Relaxed surfaces of W7Ni8Pd9 (Pmmm)

Miller indices refer to the conventional cell with roughly a = 5.4 Å, b = 3.8 Å, c = 16.0 Å. A slab's termination, or an adsorbate's site, needn't be the most stable one. Unless it was free, the lattice is the bulk crystal's, which may come from another functional.

A (001) slab (8 Ni, 9 Pd and 7 W atoms), relaxed in r2SCAN with the first 10 atoms held:
24
Lattice="3.7456 0 0 0 5.4086 0 0 0 29.2671" pbc="T T F"
Pd 0 0 11.637
Pd 0 2.704 11.707
W 1.873 1.359 13.053
W 1.873 4.05 13.053
Ni 0 0 14.287
Ni 0 2.704 14.31
Ni 1.873 1.351 15.5
Ni 1.873 4.058 15.5
W 0 0 16.767
W 0 2.704 16.767
Pd 1.873 1.303 7.414
Pd 1.873 4.105 7.414
W 0 0 8.711
Pd 0 2.704 8.803
Pd 1.873 1.332 10.17
Pd 1.873 4.077 10.17
Ni 1.873 1.352 18.033
Ni 1.873 4.056 18.033
Ni 0 0 19.23
Ni 0 2.704 19.231
W 1.873 1.352 20.468
W 1.873 4.056 20.468
Pd 0 0 21.86
Pd 0 2.704 21.86
